Relaxed structures: SrCu2Se4

Biaxial strain was applied to SrCu2Se4 in the (001) plane. Positive strain is tensile. Indices refer to the conventional cell of the ordered crystal (I41/a). The atoms and the rest of the lattice relaxed, so that the only stress is the imposed one.

SrCu2Se4 (I41/a), relaxed in PBEsol (GPAW):
{"group": "I4_1/a", "origin": 2, "cell": {"a": 7.708, "c": 11.262}, "sites": [["Cu", "8c", 0, 0, 0], ["Se", "16f", 0.1703, 0.0217, 0.8222], ["Sr", "4b", 0, 0.25, 0.625]]}

SrCu2Se4 (I41/a), relaxed in optPBE-vdW (VASP):
{"group": "I4_1/a", "origin": 2, "cell": {"a": 7.809, "c": 11.622}, "sites": [["Cu", "8c", 0, 0, 0], ["Se", "16f", 0.1679, 0.023, 0.8221], ["Sr", "4b", 0, 0.25, 0.625]]}

SrCu2Se4 (I41/a), +1.2% biaxial strain in the (001) plane, relaxed in r2SCAN (VASP):
{"group": "I4_1/a", "origin": 2, "cell": {"a": 7.821, "c": 11.359}, "sites": [["Cu", "8c", 0, 0, 0], ["Se", "16f", 0.1698, 0.019, 0.8226], ["Sr", "4b", 0, 0.25, 0.625]]}

SrCu2Se4 (I41/a), +1.2% biaxial strain in the (001) plane, relaxed in PBEsol (GPAW):
{"group": "I4_1/a", "origin": 2, "cell": {"a": 7.801, "c": 11.097}, "sites": [["Cu", "8c", 0, 0, 0], ["Se", "16f", 0.1758, 0.0211, 0.8214], ["Sr", "4b", 0, 0.25, 0.625]]}

SrCu2Se4 (I41/a), +1.2% biaxial strain in the (001) plane, relaxed in optPBE-vdW (VASP):
{"group": "I4_1/a", "origin": 2, "cell": {"a": 7.903, "c": 11.508}, "sites": [["Cu", "8c", 0, 0, 0], ["Se", "16f", 0.171, 0.0221, 0.8217], ["Sr", "4b", 0, 0.25, 0.625]]}

SrCu2Se4 (I41/a), +2.4% biaxial strain in the (001) plane, relaxed in r2SCAN (VASP):
{"group": "I4_1/a", "origin": 2, "cell": {"a": 7.913, "c": 11.197}, "sites": [["Cu", "8c", 0, 0, 0], ["Se", "16f", 0.1754, 0.0186, 0.8218], ["Sr", "4b", 0, 0.25, 0.625]]}

SrCu2Se4 (I41/a), +2.4% biaxial strain in the (001) plane, relaxed in PBEsol (GPAW):
{"group": "I4_1/a", "origin": 2, "cell": {"a": 7.894, "c": 10.979}, "sites": [["Cu", "8d", 0, 0, 0.5], ["Se", "16f", 0.1793, 0.0205, 0.3208], ["Sr", "4a", 0, 0.25, 0.125]]}

SrCu2Se4 (I41/a), +2.4% biaxial strain in the (001) plane, relaxed in optPBE-vdW (VASP):
{"group": "I4_1/a", "origin": 2, "cell": {"a": 7.997, "c": 11.344}, "sites": [["Cu", "8c", 0, 0, 0], ["Se", "16f", 0.1766, 0.0216, 0.8206], ["Sr", "4b", 0, 0.25, 0.625]]}

SrCu2Se4 (I41/a), +3.6% biaxial strain in the (001) plane, relaxed in r2SCAN (VASP):
{"group": "I4_1/a", "origin": 2, "cell": {"a": 8.006, "c": 11.08}, "sites": [["Cu", "8d", 0, 0, 0.5], ["Se", "16f", 0.1791, 0.0181, 0.3211], ["Sr", "4a", 0, 0.25, 0.125]]}

SrCu2Se4 (I41/a), +3.6% biaxial strain in the (001) plane, relaxed in PBEsol (GPAW):
{"group": "I4_1/a", "origin": 2, "cell": {"a": 7.986, "c": 10.897}, "sites": [["Cu", "8d", 0, 0, 0.5], ["Se", "16f", 0.1814, 0.0194, 0.3202], ["Sr", "4a", 0, 0.25, 0.125]]}

SrCu2Se4 (I41/a), +3.6% biaxial strain in the (001) plane, relaxed in optPBE-vdW (VASP):
{"group": "I4_1/a", "origin": 2, "cell": {"a": 8.09, "c": 11.24}, "sites": [["Cu", "8d", 0, 0, 0.5], ["Se", "16f", 0.1796, 0.0208, 0.3199], ["Sr", "4a", 0, 0.25, 0.125]]}

SrCu2Se4 (I41/a), +3.6% biaxial strain in the (001) plane, other dimensions held, relaxed in r2SCAN (VASP):
{"group": "I4_1/a", "origin": 2, "cell": {"a": 8.006, "c": 11.468}, "sites": [["Cu", "8c", 0, 0, 0], ["Se", "16f", 0.1728, 0.0154, 0.8234], ["Sr", "4b", 0, 0.25, 0.625]]}

SrCu2Se4 (I41/a), +3.6% biaxial strain in the (001) plane, other dimensions held, relaxed in PBEsol (GPAW):
{"group": "I4_1/a", "origin": 2, "cell": {"a": 7.986, "c": 11.261}, "sites": [["Cu", "8d", 0, 0, 0.5], ["Se", "16f", 0.1779, 0.0169, 0.3227], ["Sr", "4a", 0, 0.25, 0.125]]}

SrCu2Se4 (I41/a), +3.6% biaxial strain in the (001) plane, other dimensions held, relaxed in optPBE-vdW (VASP):
{"group": "I4_1/a", "origin": 2, "cell": {"a": 8.09, "c": 11.621}, "sites": [["Cu", "8c", 0, 0, 0], ["Se", "16f", 0.1751, 0.0187, 0.8221], ["Sr", "4b", 0, 0.25, 0.625]]}
